Relaxed structures from a DFT study of Ca on Ru's site at the intrinsic stacking fault on (111) in Ru (Fm-3m)

They can include metastable forms, forms that only their symmetry keeps from distorting, and reference structures, such as a clean host or a free molecule. Many lattices were held, and may come from another functional. Learned potentials proposed many of the starting structures, and made any amorphous part.

A periodic cell with the fault and a point defect at one site (1 Ca and 131 Ru atoms), relaxed in r2SCAN:
132
Lattice="8.0307 -4.6366 0 0 9.2731 0 0 0 23.9451" pbc="T T T"
Ru 6.691 -2.317 0.046
Ru 0.001 0 0.042
Ru 2.676 0 0.042
Ru 5.355 0.001 0.039
Ru 8.03 0.001 0.039
Ru 1.338 2.318 0.042
Ru 4.017 2.319 0.046
Ru 6.692 2.317 0.039
Ru 2.678 4.637 0.039
Ru 5.353 4.637 0.039
Ru 1.338 6.953 0.046
Ru 4.015 6.953 0.039
Ru 5.356 -3.091 2.222
Ru 1.338 -0.774 2.218
Ru 4.012 -0.771 2.218
Ru 6.693 -0.775 2.222
Ru -0.001 1.546 2.218
Ru 2.678 1.546 2.218
Ru 5.351 1.546 2.222
Ru 1.338 3.86 2.218
Ru 4.014 3.862 2.222
Ru 6.695 3.865 2.218
Ru 0.001 6.184 2.222
Ru 2.676 6.184 2.222
Ru 5.343 -1.539 4.403
Ru 8.028 -1.541 4.394
Ru 1.338 0.773 4.407
Ru 4.021 0.773 4.394
Ru 6.692 0.773 4.429
Ru 2.679 3.096 4.394
Ru 5.365 3.097 4.403
Ru 8.028 3.087 4.394
Ru 1.338 5.397 4.403
Ru 4.015 5.409 4.429
Ru 6.687 5.409 4.394
Ru 2.68 7.723 4.394
Ru 6.684 -2.313 6.584
Ru 0.007 0.004 6.576
Ru 2.67 0.004 6.576
Ru 5.36 0.004 6.574
Ru 8.024 0.003 6.574
Ru 1.338 2.31 6.576
Ru 4.024 2.323 6.584
Ru 6.693 2.311 6.574
Ru 2.684 4.639 6.574
Ru 5.348 4.641 6.574
Ru 1.338 6.945 6.584
Ru 4.014 6.948 6.574
Ru 7.941 -3.039 8.663
Ru 2.767 1.597 8.663
Ru 1.338 8.397 8.663
Ru 5.356 -3.069 8.79
Ru 3.984 -0.754 8.829
Ru 6.674 -0.786 8.79
Ru 5.351 1.568 8.79
Ru 1.338 3.827 8.829
Ru 4.034 3.85 8.79
Ru 6.724 3.882 8.829
Ru 0.021 6.173 8.79
Ru 2.656 6.173 8.79
Ca 1.338 0.773 10.849
Ru 5.355 -1.546 10.974
Ru 7.998 -1.49 10.973
Ru 4.08 0.774 10.973
Ru 6.692 0.773 10.965
Ru 8 3.035 10.973
Ru 2.71 3.146 10.973
Ru 5.353 3.091 10.974
Ru 1.338 5.41 10.974
Ru 4.015 5.409 10.965
Ru 6.628 5.41 10.973
Ru 2.708 7.671 10.973
Ru 5.346 -3.084 13.094
Ru 8.01 -3.079 13.149
Ru 4.001 -0.765 13.075
Ru 6.682 -0.77 13.094
Ru 2.698 1.558 13.149
Ru 5.361 1.553 13.094
Ru 1.338 3.848 13.075
Ru 4.025 3.867 13.094
Ru 6.706 3.872 13.075
Ru 0.003 6.172 13.094
Ru 2.674 6.172 13.094
Ru 1.338 8.476 13.149
Ru 5.358 -1.548 15.241
Ru 1.338 0.773 15.217
Ru 5.349 3.088 15.241
Ru 1.338 5.415 15.241
Ru 6.681 -3.851 15.265
Ru 8.014 -1.542 15.265
Ru 4.027 0.786 15.265
Ru 6.692 0.773 15.25
Ru 2.694 3.094 15.265
Ru 4.015 5.409 15.25
Ru 0.006 7.711 15.265
Ru 2.671 7.711 15.265
Ru 6.697 -2.321 17.449
Ru 4.011 2.316 17.449
Ru 1.338 6.96 17.449
Ru 4.013 -2.314 17.456
Ru 2.684 -0.004 17.46
Ru 5.349 0 17.456
Ru 1.338 2.326 17.46
Ru 6.695 2.322 17.456
Ru 0.002 4.632 17.456
Ru 2.675 4.632 17.456
Ru 5.359 4.637 17.456
Ru 8.024 4.633 17.46
Ru 1.338 -0.77 19.624
Ru 4.016 -0.773 19.62
Ru 6.692 -0.771 19.625
Ru 0.003 1.544 19.624
Ru 2.674 1.544 19.624
Ru 5.355 1.545 19.625
Ru 8.029 1.545 19.625
Ru 1.338 3.864 19.62
Ru 4.015 3.865 19.625
Ru 6.692 3.864 19.62
Ru 2.678 6.181 19.625
Ru 5.353 6.181 19.625
Ru 6.693 -3.863 21.807
Ru 2.676 -1.545 21.807
Ru 5.353 -1.545 21.809
Ru 1.338 0.773 21.802
Ru 4.015 0.773 21.807
Ru 6.692 0.773 21.806
Ru 0 3.09 21.807
Ru 2.677 3.09 21.807
Ru 5.354 3.091 21.809
Ru 1.338 5.409 21.809
Ru 4.015 5.409 21.806
Ru 0.001 7.728 21.807

A periodic cell with the fault and a point defect at one site (1 Ca and 131 Ru atoms), relaxed in r2SCAN:
132
Lattice="8.0307 -4.6366 0 0 9.2731 0 0 0 23.9451" pbc="T T T"
Ru 4.014 -2.317 0.036
Ru 6.694 -2.318 0.036
Ru 0.003 0.002 0.032
Ru 2.677 -0.001 0.034
Ru 5.351 0.002 0.032
Ru 1.338 2.319 0.034
Ru 4.016 2.319 0.034
Ru 6.69 2.319 0.036
Ru 0.001 4.635 0.036
Ru 2.677 4.634 0.032
Ru 5.353 4.635 0.036
Ru 1.34 6.956 0.036
Ru 5.354 -3.091 2.243
Ru 8.026 -3.093 2.202
Ru 4.02 -0.776 2.202
Ru 6.684 -0.768 2.216
Ru 2.677 1.546 2.212
Ru 5.359 1.543 2.202
Ru 1.338 3.869 2.202
Ru 4.016 3.869 2.202
Ru 6.701 3.869 2.216
Ru 0 6.182 2.243
Ru 2.677 6.172 2.216
Ru 1.334 8.497 2.202
Ru 6.688 -3.856 4.399
Ru 5.349 -1.554 4.399
Ru 8.014 -1.536 4.407
Ru 1.343 0.775 4.393
Ru 4.011 0.775 4.393
Ru 6.697 0.781 4.399
Ru 2.677 3.086 4.393
Ru 5.371 3.101 4.407
Ru 1.329 5.409 4.399
Ru 4.025 5.409 4.399
Ru 0.005 7.72 4.399
Ru 2.677 7.708 4.407
Ru 2.677 -0.087 6.459
Ru 1.263 2.362 6.459
Ru 4.091 2.362 6.459
Ru 6.703 -2.3 6.584
Ru 0.052 0.03 6.639
Ru 5.302 0.03 6.639
Ru 8.02 -0.018 6.584
Ru 6.682 2.336 6.584
Ru 2.677 4.577 6.639
Ru 5.364 4.619 6.584
Ru 1.359 6.955 6.584
Ru 3.995 6.955 6.584
Ca 2.677 1.546 8.699
Ru 5.354 -3.091 8.808
Ru 7.914 -3.104 8.802
Ru 4.085 -0.867 8.802
Ru 6.692 -0.773 8.812
Ru 5.47 1.533 8.802
Ru 6.693 3.864 8.812
Ru 1.291 3.971 8.802
Ru 4.062 3.971 8.802
Ru 0 6.182 8.808
Ru 2.677 6.182 8.812
Ru 1.269 8.406 8.802
Ru 2.677 -1.521 10.96
Ru 5.358 -1.547 10.986
Ru 1.318 0.761 11.044
Ru 4.036 0.761 11.044
Ru 6.695 0.77 10.986
Ru 0.021 3.079 10.96
Ru 2.677 3.115 11.044
Ru 5.332 3.079 10.96
Ru 8.027 3.09 10.986
Ru 1.34 5.413 10.986
Ru 4.014 5.413 10.986
Ru 6.689 5.406 10.986
Ru 5.354 -3.091 13.091
Ru 8.022 -3.088 13.1
Ru 4.017 -0.782 13.1
Ru 6.698 -0.776 13.08
Ru 2.677 1.546 13.096
Ru 5.363 1.548 13.1
Ru 1.332 3.87 13.1
Ru 4.022 3.87 13.1
Ru 6.687 3.861 13.08
Ru 0 6.182 13.091
Ru 2.677 6.189 13.08
Ru 1.337 8.491 13.1
Ru 2.677 -1.539 15.231
Ru 1.329 0.767 15.247
Ru 4.025 0.767 15.247
Ru 0.006 3.088 15.231
Ru 2.677 3.102 15.247
Ru 5.348 3.088 15.231
Ru 5.355 -1.539 15.254
Ru 6.688 0.768 15.254
Ru 8.029 3.097 15.254
Ru 1.345 5.408 15.254
Ru 4.009 5.408 15.254
Ru 6.697 5.405 15.254
Ru 5.357 -0.002 17.45
Ru 2.677 4.64 17.45
Ru 8.028 4.635 17.45
Ru 4.019 -2.319 17.451
Ru 6.69 -2.321 17.451
Ru 2.677 0.004 17.451
Ru 1.342 2.316 17.451
Ru 4.012 2.316 17.451
Ru 6.694 2.316 17.451
Ru 0.001 4.639 17.451
Ru 5.353 4.639 17.451
Ru 1.335 6.955 17.451
Ru 5.354 -3.091 19.61
Ru 1.34 -0.773 19.619
Ru 4.014 -0.773 19.619
Ru 6.694 -0.774 19.619
Ru 0.001 1.547 19.619
Ru 2.677 1.546 19.61
Ru 5.353 1.547 19.619
Ru 1.338 3.862 19.619
Ru 4.016 3.862 19.619
Ru 6.691 3.863 19.619
Ru 0 6.182 19.61
Ru 2.677 6.184 19.619
Ru 6.692 -3.862 21.8
Ru 5.353 -1.547 21.8
Ru 8.028 -1.544 21.805
Ru 1.338 0.772 21.802
Ru 4.016 0.772 21.802
Ru 6.693 0.774 21.8
Ru 2.677 3.092 21.802
Ru 5.357 3.093 21.805
Ru 1.337 5.409 21.8
Ru 4.017 5.409 21.8
Ru 0.001 7.726 21.8
Ru 2.677 7.724 21.805

A periodic cell with the fault and a point defect at one site (1 Ca and 131 Ru atoms), relaxed in r2SCAN:
132
Lattice="8.0307 -4.6366 0 0 9.2731 0 0 0 23.9451" pbc="T T T"
Ru 4.006 -2.313 0.03
Ru 6.692 -2.314 0.017
Ru 0 0 0.025
Ru 2.681 -0.002 0.017
Ru 1.339 2.323 0.017
Ru 4.025 2.324 0.03
Ru 6.688 2.315 0.017
Ru 0 4.625 0.03
Ru 5.35 4.635 0.017
Ru 1.342 6.952 0.017
Ru 5.354 0 0.055
Ru 2.677 4.637 0.055
Ru 5.342 -3.084 2.22
Ru 1.332 -0.769 2.209
Ru 4.022 -0.766 2.206
Ru 6.683 -0.77 2.206
Ru 0 1.538 2.209
Ru 5.356 1.536 2.206
Ru 2.689 1.552 2.22
Ru 1.347 3.867 2.206
Ru 4.008 3.87 2.206
Ru 6.699 3.868 2.209
Ru 0 6.168 2.22
Ru 2.675 6.173 2.206
Ru 6.621 -3.823 4.29
Ru 1.41 0.814 4.29
Ru 0 7.645 4.29
Ru 5.342 -1.563 4.404
Ru 4.006 0.792 4.404
Ru 6.714 0.771 4.404
Ru 2.689 3.073 4.404
Ru 1.317 5.408 4.404
Ru 4.025 5.429 4.404
Ru 2.625 -1.516 4.462
Ru 0 3.031 4.462
Ru 5.405 3.121 4.462
Ru 4.016 -2.319 6.589
Ru 6.628 -2.212 6.601
Ca 0 0 6.593
Ru 2.801 0.002 6.601
Ru 5.354 0 6.585
Ru 6.632 2.21 6.601
Ru 4.015 2.318 6.589
Ru 1.402 2.425 6.601
Ru 0 4.637 6.589
Ru 2.677 4.637 6.585
Ru 5.23 4.639 6.601
Ru 1.398 6.846 6.601
Ru 5.399 -3.117 8.779
Ru 3.995 -0.789 8.817
Ru 6.717 -0.783 8.817
Ru 2.632 1.519 8.779
Ru 5.35 1.572 8.817
Ru 4.036 3.848 8.817
Ru 1.314 3.854 8.817
Ru 0 6.234 8.779
Ru 2.681 6.208 8.817
Ru 1.407 -0.813 8.913
Ru 0 1.625 8.913
Ru 6.623 3.824 8.913
Ru 6.687 -3.861 10.988
Ru 2.689 -1.552 10.982
Ru 5.356 -1.549 10.979
Ru 1.344 0.776 10.988
Ru 4.012 0.773 10.979
Ru 6.694 0.776 10.979
Ru 0 3.105 10.982
Ru 2.675 3.088 10.979
Ru 5.342 3.084 10.982
Ru 1.337 5.413 10.979
Ru 4.019 5.409 10.979
Ru 0 7.721 10.988
Ru 5.354 -3.091 13.08
Ru 1.338 -0.773 13.093
Ru 4.018 -0.772 13.084
Ru 6.69 -0.771 13.084
Ru 0 1.545 13.093
Ru 2.677 1.545 13.08
Ru 5.353 1.543 13.084
Ru 1.34 3.866 13.084
Ru 4.013 3.864 13.084
Ru 6.692 3.864 13.093
Ru 0 6.182 13.08
Ru 2.678 6.18 13.084
Ru 6.694 -3.865 15.249
Ru 2.679 -1.546 15.233
Ru 5.349 -1.542 15.246
Ru 1.337 0.772 15.249
Ru 4.021 0.775 15.246
Ru 6.692 0.767 15.246
Ru 0 3.093 15.233
Ru 2.682 3.095 15.246
Ru 5.352 3.09 15.233
Ru 1.339 5.403 15.246
Ru 4.01 5.412 15.246
Ru 0 7.729 15.249
Ru 4.019 -2.32 17.441
Ru 6.692 -2.319 17.444
Ru 0 0 17.44
Ru 2.676 0 17.444
Ru 5.354 0 17.441
Ru 1.338 2.317 17.444
Ru 4.012 2.316 17.441
Ru 6.693 2.319 17.444
Ru 0 4.64 17.441
Ru 2.677 4.637 17.441
Ru 5.355 4.637 17.444
Ru 1.338 6.955 17.444
Ru 5.351 -3.089 19.611
Ru 1.34 -0.774 19.611
Ru 4.016 -0.771 19.611
Ru 6.691 -0.773 19.611
Ru 0 1.547 19.611
Ru 2.68 1.547 19.611
Ru 5.355 1.544 19.611
Ru 1.34 3.864 19.611
Ru 4.015 3.865 19.611
Ru 6.691 3.863 19.611
Ru 0 6.179 19.611
Ru 2.676 6.181 19.611
Ru 6.693 -3.864 21.794
Ru 2.676 -1.545 21.796
Ru 5.355 -1.548 21.795
Ru 1.338 0.773 21.794
Ru 4.013 0.773 21.795
Ru 6.694 0.775 21.795
Ru 0 3.09 21.796
Ru 2.676 3.089 21.795
Ru 5.354 3.091 21.796
Ru 1.337 5.412 21.795
Ru 4.018 5.409 21.795
Ru 0 7.728 21.794

A periodic cell with the fault and a point defect at one site (1 Ca and 131 Ru atoms), relaxed in r2SCAN:
132
Lattice="8.0307 -4.6366 0 0 9.2731 0 0 0 23.9451" pbc="T T T"
Ru 6.702 -2.301 0.027
Ru 8.021 -0.017 0.027
Ru 6.682 2.335 0.027
Ru 5.363 4.619 0.027
Ru 1.358 6.955 0.027
Ru 3.996 6.955 0.027
Ru 0.052 0.03 0.082
Ru 5.301 0.03 0.082
Ru 2.677 4.576 0.082
Ru 5.354 -3.091 2.228
Ru 7.903 -3.09 2.228
Ru 4.079 -0.884 2.228
Ru 6.693 -0.773 2.228
Ca 2.677 1.546 2.226
Ru 5.482 1.546 2.228
Ru 6.691 3.863 2.228
Ru 1.274 3.974 2.228
Ru 4.08 3.974 2.228
Ru 0 6.182 2.228
Ru 2.677 6.183 2.228
Ru 1.275 8.389 2.228
Ru 2.677 -1.487 4.385
Ru 5.361 -1.527 4.437
Ru 6.68 0.757 4.437
Ru 0.051 3.062 4.385
Ru 5.303 3.062 4.385
Ru 8.023 3.11 4.437
Ru 1.359 5.406 4.437
Ru 3.995 5.406 4.437
Ru 6.705 5.393 4.437
Ru 1.27 0.733 4.544
Ru 4.084 0.733 4.544
Ru 2.677 3.17 4.544
Ru 4.023 -2.321 6.615
Ru 6.686 -2.324 6.615
Ru 2.677 0.007 6.618
Ru 5.368 -0.008 6.603
Ru 1.344 2.315 6.618
Ru 4.009 2.315 6.618
Ru 6.698 2.312 6.615
Ru 0.002 4.645 6.615
Ru 5.352 4.645 6.615
Ru 8.016 4.628 6.603
Ru 2.677 4.653 6.603
Ru 1.33 6.953 6.615
Ru 5.354 -3.091 8.793
Ru 8.027 -3.088 8.827
Ru 4.014 -0.777 8.827
Ru 6.701 -0.778 8.817
Ru 2.677 1.546 8.821
Ru 5.357 1.549 8.827
Ru 1.334 3.865 8.827
Ru 4.02 3.865 8.827
Ru 6.683 3.859 8.817
Ru 0 6.182 8.793
Ru 2.677 6.192 8.817
Ru 1.339 8.496 8.827
Ru 2.677 -1.546 10.975
Ru 5.355 -1.546 10.974
Ru 1.338 0.772 10.975
Ru 4.016 0.772 10.975
Ru 6.694 0.772 10.974
Ru 0 3.091 10.975
Ru 2.677 3.092 10.975
Ru 5.354 3.091 10.975
Ru 8.029 3.09 10.974
Ru 1.339 5.411 10.974
Ru 4.015 5.411 10.974
Ru 6.691 5.408 10.974
Ru 5.354 -3.091 13.072
Ru 1.338 -0.772 13.076
Ru 4.016 -0.772 13.076
Ru 6.692 -0.773 13.075
Ru 0 1.545 13.076
Ru 2.677 1.546 13.076
Ru 5.354 1.545 13.076
Ru 1.339 3.864 13.076
Ru 4.015 3.864 13.076
Ru 6.692 3.864 13.075
Ru 0 6.182 13.072
Ru 2.677 6.182 13.075
Ru 6.691 -3.861 15.231
Ru 5.352 -1.548 15.231
Ru 8.027 -1.543 15.232
Ru 1.338 0.772 15.232
Ru 4.016 0.772 15.232
Ru 6.693 0.775 15.231
Ru 2.677 3.092 15.232
Ru 5.358 3.093 15.232
Ru 1.336 5.409 15.231
Ru 4.018 5.409 15.231
Ru 0.002 7.726 15.231
Ru 2.677 7.723 15.232
Ru 4.014 -2.317 17.43
Ru 6.694 -2.318 17.43
Ru 0.001 0 17.43
Ru 2.677 0 17.43
Ru 5.353 0 17.43
Ru 1.338 2.318 17.43
Ru 4.015 2.318 17.43
Ru 6.691 2.319 17.43
Ru 0 4.635 17.43
Ru 2.677 4.636 17.43
Ru 5.354 4.635 17.43
Ru 1.34 6.956 17.43
Ru 5.354 -3.091 19.623
Ru 8.026 -3.094 19.587
Ru 4.02 -0.775 19.587
Ru 6.683 -0.767 19.598
Ru 2.677 1.546 19.594
Ru 5.358 1.543 19.587
Ru 1.339 3.869 19.587
Ru 4.015 3.869 19.587
Ru 6.702 3.869 19.598
Ru 0 6.182 19.623
Ru 2.677 6.171 19.598
Ru 1.334 8.498 19.587
Ru 6.684 -3.856 21.779
Ru 5.352 -1.556 21.779
Ru 8.018 -1.538 21.794
Ru 1.346 0.777 21.781
Ru 4.008 0.777 21.781
Ru 6.701 0.78 21.779
Ru 2.677 3.082 21.781
Ru 5.367 3.098 21.794
Ru 1.328 5.413 21.779
Ru 4.026 5.413 21.779
Ru 0.002 7.717 21.779
Ru 2.677 7.713 21.794
Ru 2.677 -0.081 23.859
Ru 1.268 2.359 23.859
Ru 4.086 2.359 23.859

A periodic cell with the fault and a point defect at one site (1 Ca and 131 Ru atoms), relaxed in r2SCAN:
132
Lattice="8.0307 -4.6366 0 0 9.2731 0 0 0 23.9451" pbc="T T T"
Ru 4.015 -2.318 0.044
Ru 6.63 -2.21 0.044
Ca 0 0 0.044
Ru 2.802 0 0.044
Ru 5.354 0 0.044
Ru 6.63 2.21 0.044
Ru 4.015 2.318 0.044
Ru 1.401 2.427 0.044
Ru 0 4.637 0.044
Ru 2.677 4.637 0.044
Ru 5.229 4.637 0.044
Ru 1.401 6.846 0.044
Ru 5.406 -3.121 2.192
Ru 4.003 -0.791 2.245
Ru 6.714 -0.774 2.245
Ru 2.624 1.515 2.192
Ru 5.344 1.565 2.245
Ru 4.027 3.846 2.245
Ru 1.317 3.863 2.245
Ru 0 6.243 2.192
Ru 2.687 6.202 2.245
Ru 1.411 -0.815 2.356
Ru 0 1.629 2.356
Ru 6.62 3.822 2.356
Ru 6.699 -3.868 4.441
Ru 2.687 -1.551 4.431
Ru 5.357 -1.537 4.442
Ru 1.332 0.769 4.441
Ru 4.021 0.766 4.442
Ru 6.684 0.771 4.442
Ru 0 3.103 4.431
Ru 2.674 3.099 4.442
Ru 5.344 3.085 4.431
Ru 1.347 5.408 4.442
Ru 4.01 5.402 4.442
Ru 0 7.735 4.441
Ru 4.023 -2.323 6.608
Ru 6.689 -2.315 6.62
Ru 0 0 6.611
Ru 2.682 0.001 6.62
Ru 5.354 0 6.582
Ru 1.342 2.322 6.62
Ru 4.008 2.314 6.608
Ru 6.691 2.314 6.62
Ru 0 4.645 6.608
Ru 2.677 4.637 6.582
Ru 5.349 4.638 6.62
Ru 1.34 6.95 6.62
Ru 5.357 -3.093 8.811
Ru 1.339 -0.773 8.81
Ru 4.013 -0.773 8.809
Ru 6.694 -0.775 8.809
Ru 0 1.546 8.81
Ru 2.674 1.544 8.811
Ru 5.355 1.548 8.809
Ru 1.337 3.862 8.809
Ru 4.018 3.864 8.809
Ru 6.692 3.864 8.81
Ru 0 6.186 8.811
Ru 2.676 6.184 8.809
Ru 6.692 -3.863 10.967
Ru 2.678 -1.546 10.962
Ru 5.355 -1.545 10.967
Ru 1.339 0.773 10.967
Ru 4.016 0.771 10.967
Ru 6.691 0.773 10.967
Ru 0 3.092 10.962
Ru 2.676 3.092 10.967
Ru 5.353 3.09 10.962
Ru 1.34 5.41 10.967
Ru 4.015 5.408 10.967
Ru 0 7.727 10.967
Ru 5.353 -3.09 13.071
Ru 1.339 -0.773 13.067
Ru 4.016 -0.771 13.067
Ru 6.691 -0.773 13.067
Ru 0 1.546 13.067
Ru 2.678 1.546 13.071
Ru 5.355 1.545 13.067
Ru 1.34 3.863 13.067
Ru 4.015 3.865 13.067
Ru 6.692 3.863 13.067
Ru 0 6.181 13.071
Ru 2.676 6.181 13.067
Ru 6.692 -3.864 15.224
Ru 2.674 -1.544 15.223
Ru 5.355 -1.548 15.225
Ru 1.339 0.773 15.224
Ru 4.013 0.773 15.225
Ru 6.694 0.775 15.225
Ru 0 3.087 15.223
Ru 2.676 3.089 15.225
Ru 5.357 3.093 15.223
Ru 1.337 5.411 15.225
Ru 4.018 5.409 15.225
Ru 0 7.727 15.224
Ru 4.008 -2.314 17.426
Ru 6.691 -2.314 17.414
Ru 0 0 17.423
Ru 2.682 -0.001 17.414
Ru 1.34 2.323 17.414
Ru 4.023 2.323 17.426
Ru 6.689 2.315 17.414
Ru 0 4.628 17.426
Ru 5.349 4.635 17.414
Ru 1.342 6.951 17.414
Ru 5.354 0 17.452
Ru 2.677 4.637 17.452
Ru 5.344 -3.085 19.603
Ru 1.332 -0.769 19.593
Ru 4.021 -0.766 19.592
Ru 6.684 -0.771 19.592
Ru 0 1.538 19.593
Ru 5.357 1.537 19.592
Ru 2.687 1.551 19.603
Ru 1.347 3.865 19.592
Ru 4.01 3.871 19.592
Ru 6.699 3.868 19.593
Ru 0 6.17 19.603
Ru 2.674 6.174 19.592
Ru 6.62 -3.822 21.678
Ru 1.411 0.815 21.678
Ru 0 7.644 21.678
Ru 5.344 -1.565 21.789
Ru 2.624 -1.515 21.842
Ru 4.003 0.791 21.789
Ru 6.714 0.774 21.789
Ru 0 3.03 21.842
Ru 2.687 3.072 21.789
Ru 5.406 3.121 21.842
Ru 1.317 5.41 21.789
Ru 4.027 5.428 21.789
